Relaxed surfaces of TlIn7N8 (P3m1)

Miller indices refer to the conventional cell with roughly a = 7.1 Å, c = 5.7 Å. A slab's termination, or an adsorbate's site, needn't be the most stable one. Unless it was free, the lattice is the bulk crystal's, which may come from another functional.

A (10-10) slab (14 In, 16 N and 2 Tl atoms), relaxed in r2SCAN+rVV10 with the first 16 atoms held:
32
Lattice="5.7395 0 0 0 7.1063 0 0 0 24.6649" pbc="T T F"
N 3.57 1.772 10.288
In 5.736 1.77 10.289
N 3.57 5.335 10.288
In 5.736 5.337 10.289
N 0.715 3.553 11.246
N 0.698 0 11.311
In 2.869 0 11.311
In 2.874 3.553 11.296
N 3.57 0 13.356
In 5.736 0 13.354
Tl 0.003 3.553 13.362
N 3.482 3.553 13.362
N 0.715 1.72 14.42
In 2.874 1.764 14.395
In 2.874 5.342 14.395
N 0.715 5.386 14.42
N 3.427 0 7.165
N 3.558 3.553 7.234
Tl 5.533 0 7.361
In 5.582 3.553 7.463
N 0.745 1.805 8.23
In 2.89 1.787 8.17
N 0.745 5.302 8.23
In 2.89 5.319 8.17
In 0.037 1.768 16.53
N 3.617 1.772 16.472
In 0.037 5.338 16.53
N 3.617 5.334 16.472
In 2.719 0 17.224
In 2.724 3.553 17.206
N 0.698 3.553 17.431
N 0.695 0 17.476

A (10-10) slab (14 In, 16 N and 2 Tl atoms), relaxed in r2SCAN+rVV10 with the first 16 atoms held:
32
Lattice="5.7395 0 0 0 7.1063 0 0 0 24.6866" pbc="T T F"
Tl 0.003 0 10.274
N 3.482 0 10.274
N 3.57 3.553 10.268
In 5.736 3.553 10.266
N 0.715 1.833 11.332
In 2.874 1.789 11.307
N 0.715 5.274 11.332
In 2.874 5.317 11.307
N 3.57 1.772 13.354
In 5.736 1.77 13.355
N 3.57 5.335 13.354
In 5.736 5.337 13.355
N 0.715 3.553 14.312
N 0.698 0 14.377
In 2.869 0 14.377
In 2.874 3.553 14.363
N 3.573 1.785 7.222
N 3.573 5.321 7.222
In 5.6 1.785 7.42
In 5.6 5.321 7.42
N 0.768 0 8.084
In 2.918 0 8.122
N 0.746 3.553 8.198
In 2.908 3.553 8.15
In 0.023 0 16.487
N 3.606 0 16.45
N 3.533 3.553 16.461
Tl 0.048 3.553 16.557
In 2.707 1.762 17.221
In 2.707 5.345 17.221
N 0.685 1.709 17.535
N 0.685 5.398 17.535

A (11-20) slab (21 In, 24 N and 3 Tl atoms), relaxed in r2SCAN+rVV10 with the first 16 atoms held:
48
Lattice="5.7395 0 0 0 12.3084 0 0 0 23.339" pbc="T T F"
N 0.715 4.038 10.753
In 2.874 4.089 10.753
Tl 0.003 6.154 10.753
N 3.482 6.154 10.753
N 0.698 10.257 10.753
In 2.869 10.257 10.753
N 3.57 12.303 10.753
In 5.736 12.301 10.753
In 2.874 1.033 12.517
N 0.715 1.058 12.474
N 3.57 3.08 12.535
In 5.736 3.081 12.537
In 2.874 7.187 12.542
N 3.57 9.234 12.525
In 5.736 9.235 12.523
N 0.715 7.212 12.586
N 3.465 0.06 7.138
N 0.711 10.144 7.13
N 0.712 4.072 7.199
N 3.584 6.171 7.191
Tl 5.588 12.12 7.303
In 2.751 4.279 7.418
In 5.625 5.97 7.387
In 2.735 10.431 7.404
In 0.01 3.047 8.934
N 0.732 7.226 8.892
In 2.887 7.202 8.923
In 0.008 9.234 8.941
N 0.719 1.031 8.998
In 2.871 1.039 8.953
N 3.589 3.063 8.973
N 3.586 9.238 8.967
N 3.497 0 14.325
N 0.715 4.107 14.313
In 2.88 4.119 14.333
N 3.586 6.147 14.315
N 0.726 10.196 14.329
In 2.884 10.256 14.344
Tl 0.017 0 14.385
In 0.008 6.133 14.355
In 2.745 1.23 15.905
In 5.623 2.925 15.898
In 2.741 7.347 15.881
In 5.614 9.011 15.892
N 3.581 3.123 16.087
N 0.706 7.116 16.122
N 3.577 9.241 16.093
N 0.71 1.039 16.232

A (21-30) slab (35 In, 40 N and 5 Tl atoms), relaxed in r2SCAN+rVV10 with the first 32 atoms held:
80
Lattice="5.7395 0 0 0 18.8015 0 0 0 25.2748" pbc="T T F"
N 3.57 4.033 10.701
In 5.736 4.034 10.703
Tl 0.003 13.43 10.697
N 3.482 13.43 10.697
N 0.715 2.036 11.023
In 2.874 2.019 11.071
N 0.715 11.351 11.097
In 2.874 11.401 11.087
N 3.57 7.381 11.861
In 5.736 7.379 11.861
N 3.57 16.789 11.854
In 5.736 16.79 11.852
N 0.698 5.372 12.247
In 2.869 5.372 12.247
N 0.715 14.815 12.296
In 2.874 14.782 12.258
Tl 0.003 1.343 13.023
N 3.482 1.343 13.023
N 3.57 10.747 13.027
In 5.736 10.749 13.029
N 0.715 8.75 13.349
In 2.874 8.734 13.397
N 0.715 18.066 13.423
In 2.874 18.116 13.413
N 3.57 4.702 14.18
In 5.736 4.703 14.178
N 3.57 14.095 14.187
In 5.736 14.093 14.187
N 0.715 2.728 14.622
In 2.874 2.695 14.584
N 0.698 12.087 14.573
In 2.869 12.087 14.573
N 3.579 3.328 7.208
N 3.587 12.74 7.202
In 5.611 3.138 7.443
In 5.623 12.582 7.425
N 0.711 1.243 7.583
N 0.718 10.692 7.612
In 2.746 1.518 7.788
In 2.756 10.94 7.802
N 3.443 6.736 8.315
N 3.571 16.136 8.375
Tl 5.564 6.646 8.513
N 0.752 14.142 8.608
In 5.609 16.057 8.571
N 0.737 4.635 8.716
In 2.893 4.72 8.68
In 2.91 14.156 8.652
In 0.004 0.634 9.508
In 0.004 10.039 9.51
N 3.585 0.638 9.555
N 3.587 10.035 9.558
In 2.875 8.027 9.895
N 0.728 8.068 9.949
In 2.882 17.428 9.887
N 0.723 17.45 9.921
Tl 0.023 8.099 15.422
N 3.51 8.066 15.358
In 0.013 17.471 15.393
N 3.596 17.456 15.35
N 0.727 6.003 15.746
N 0.719 15.466 15.688
In 2.868 15.467 15.741
In 2.881 6.05 15.758
In 0.03 1.959 16.606
N 3.602 2.002 16.556
In 0.026 11.39 16.586
N 3.601 11.425 16.553
In 2.732 0.07 16.663
In 2.726 9.495 16.695
N 0.697 18.783 16.89
N 0.694 9.431 17.021
In 5.62 5.133 17.502
Tl 5.595 14.589 17.578
N 3.584 5.402 17.667
N 3.473 14.87 17.71
In 2.736 3.514 17.829
In 2.731 12.929 17.829
N 0.708 3.33 18.108
N 0.713 12.693 18.148

A (0001) slab (14 In, 16 N and 2 Tl atoms), relaxed in r2SCAN+rVV10 with the first 16 atoms held:
32
Lattice="7.1063 0 0 -3.5531 6.1542 0 0 0 23.7138" pbc="T T F"
In 0 2.066 10.078
In 3.553 2.051 10.073
In -1.764 5.121 10.078
In 1.764 5.121 10.078
N 0 0 10.686
N 3.553 0.006 10.774
N 1.782 3.074 10.774
N 5.325 3.074 10.774
Tl 0 0 12.946
In 3.553 0.008 12.94
In 1.783 3.073 12.94
In 5.323 3.073 12.94
N 3.553 2.051 13.641
N 0 2.116 13.659
N -1.72 5.096 13.659
N 1.72 5.096 13.659
Tl 0 0 6.419
In -1.735 3.101 7.497
In 1.735 3.101 7.497
In 0 6.106 7.497
N 0 2.015 7.836
N 3.553 2.051 7.768
N -1.808 5.147 7.836
N 1.808 5.147 7.836
In 0 2.057 15.9
In 3.553 2.051 15.888
In -1.772 5.126 15.9
In 1.772 5.126 15.9
N 0 0 16.222
N 3.553 0.003 16.267
N 1.779 3.076 16.267
N 5.327 3.076 16.267
